Relaxed structures: In0.6875Al0.125Ga0.1875As0.1875P0.8125/In0.4375Al0.1875Ga0.375As0.375P0.625 on InP(001)

Each layer is strained to the substrate's lattice, and an alloy is one quasirandom cell.

Bulk In0.6875Al0.125Ga0.1875As0.1875P0.8125, strained in its (001) plane (2 Al, 3 As, 3 Ga, 11 In and 13 P atoms), relaxed in r2SCAN+rVV10:
32
Lattice="8.3226 0 0 0 8.3226 0 0 0 11.345" pbc="T T T"
In 4.169 0.078 0.721
In 8.315 0.073 0.715
In 4.205 4.089 0.692
In 8.277 4.085 0.687
P 2.08 0.111 2.19
P 6.243 0.109 2.188
P 6.231 4.047 2.221
As 2.09 4.056 2.224
Ga 6.23 2.057 3.541
Al 2.097 2.019 3.592
In 2.104 6.303 3.615
In 6.225 6.258 3.555
P 8.307 2.065 4.781
P 4.184 1.971 4.869
P 8.303 6.243 5.009
P 4.189 6.348 5.097
In 4.205 4.09 6.344
In 8.275 4.081 6.343
Al 4.221 0.069 6.352
In 8.27 0.069 6.362
As 2.181 0.107 7.764
P 6.141 0.115 7.777
As 2.078 4.067 7.852
P 6.24 4.057 7.862
Ga 2.095 2.065 9.236
Ga 6.221 2.062 9.167
In 6.223 6.27 9.187
In 2.094 6.268 9.27
P 4.177 2.075 10.477
P 8.303 2.059 10.451
P 4.185 6.252 10.706
P 8.295 6.257 10.677

A superlattice of the two layers (7 Al, 14 As, 13 Ga, 28 In and 34 P atoms), relaxed in r2SCAN:
96
Lattice="8.3226 0 0 0 8.3226 0 0 0 33.6198" pbc="T T T"
In 0.004 0.008 0.736
In 4.162 0.043 0.727
In 4.209 4.113 0.765
In 8.28 4.145 0.772
P 2.085 0.09 2.214
P 6.241 0.068 2.201
As 2.095 4.067 2.287
P 6.232 4.072 2.287
Ga 6.236 2.038 3.549
Al 2.095 2.004 3.613
In 6.222 6.263 3.625
In 2.11 6.307 3.669
P 8.307 2.053 4.803
P 4.186 1.96 4.88
P 8.31 6.241 5.056
P 4.186 6.345 5.148
Al 4.223 0.07 6.372
In 8.274 0.068 6.395
In 4.203 4.075 6.368
In 8.28 4.069 6.372
As 2.189 0.107 7.78
P 6.138 0.113 7.79
As 2.084 4.063 7.885
P 6.237 4.054 7.885
Ga 6.216 2.054 9.176
In 6.216 6.276 9.205
Ga 2.103 2.053 9.256
In 2.103 6.278 9.292
P 8.301 2.043 10.437
P 4.182 2.061 10.499
P 4.19 6.273 10.743
P 8.294 6.277 10.681
In 4.209 4.086 12.034
In 8.278 4.079 11.979
In 4.179 0.093 12.131
In 8.307 0.09 12.078
As 2.068 4.044 13.513
P 6.258 4.032 13.522
P 2.058 0.134 13.57
P 6.268 0.134 13.602
Al 2.067 2.066 14.949
Ga 6.265 2.115 14.935
In 6.267 6.213 14.865
In 2.058 6.271 14.904
P 4.161 2.091 16.179
P 0.008 2.184 16.246
P 4.178 6.246 16.284
P 8.308 6.153 16.368
In 4.194 0.028 17.692
In 8.299 0.034 17.674
Ga 0.027 4.149 17.659
In 4.139 4.153 17.705
As 6.367 4.132 19.133
P 1.956 4.231 19.059
As 2.074 8.24 19.204
As 6.256 0.023 19.289
Ga 1.984 6.145 20.489
Ga 6.323 6.194 20.512
Al 6.284 2.124 20.583
In 2.032 2.162 20.553
P 4.262 2.206 21.83
As 4.162 6.115 21.757
P 8.308 6.22 21.877
P 8.218 2.093 21.964
In 4.18 0.028 23.169
Ga 4.209 4.126 23.201
Ga 8.276 4.168 23.203
Ga 8.313 8.309 23.175
P 2.083 4.147 24.357
P 1.975 0.018 24.463
P 6.238 4.159 24.556
As 6.353 0.006 24.681
In 2.078 6.206 25.836
In 2.036 2.125 25.89
Al 6.271 2.179 25.949
Al 6.224 6.153 25.886
P 4.245 2.102 27.219
P 4.252 6.223 27.18
P 8.23 2.226 27.336
As 8.22 6.112 27.301
In 4.227 8.302 28.646
In 8.266 0.034 28.665
In 4.167 4.186 28.706
Ga 8.318 4.143 28.762
P 1.987 4.248 30.078
As 2.083 8.223 30.134
As 6.329 4.149 30.227
As 6.246 0.008 30.298
In 2.068 2.131 31.513
Ga 2.005 6.174 31.5
Al 6.257 2.092 31.609
Ga 6.307 6.223 31.579
As 4.143 6.214 32.83
P 4.247 2.1 32.859
P 8.24 2.089 32.9
P 0.012 6.224 32.883
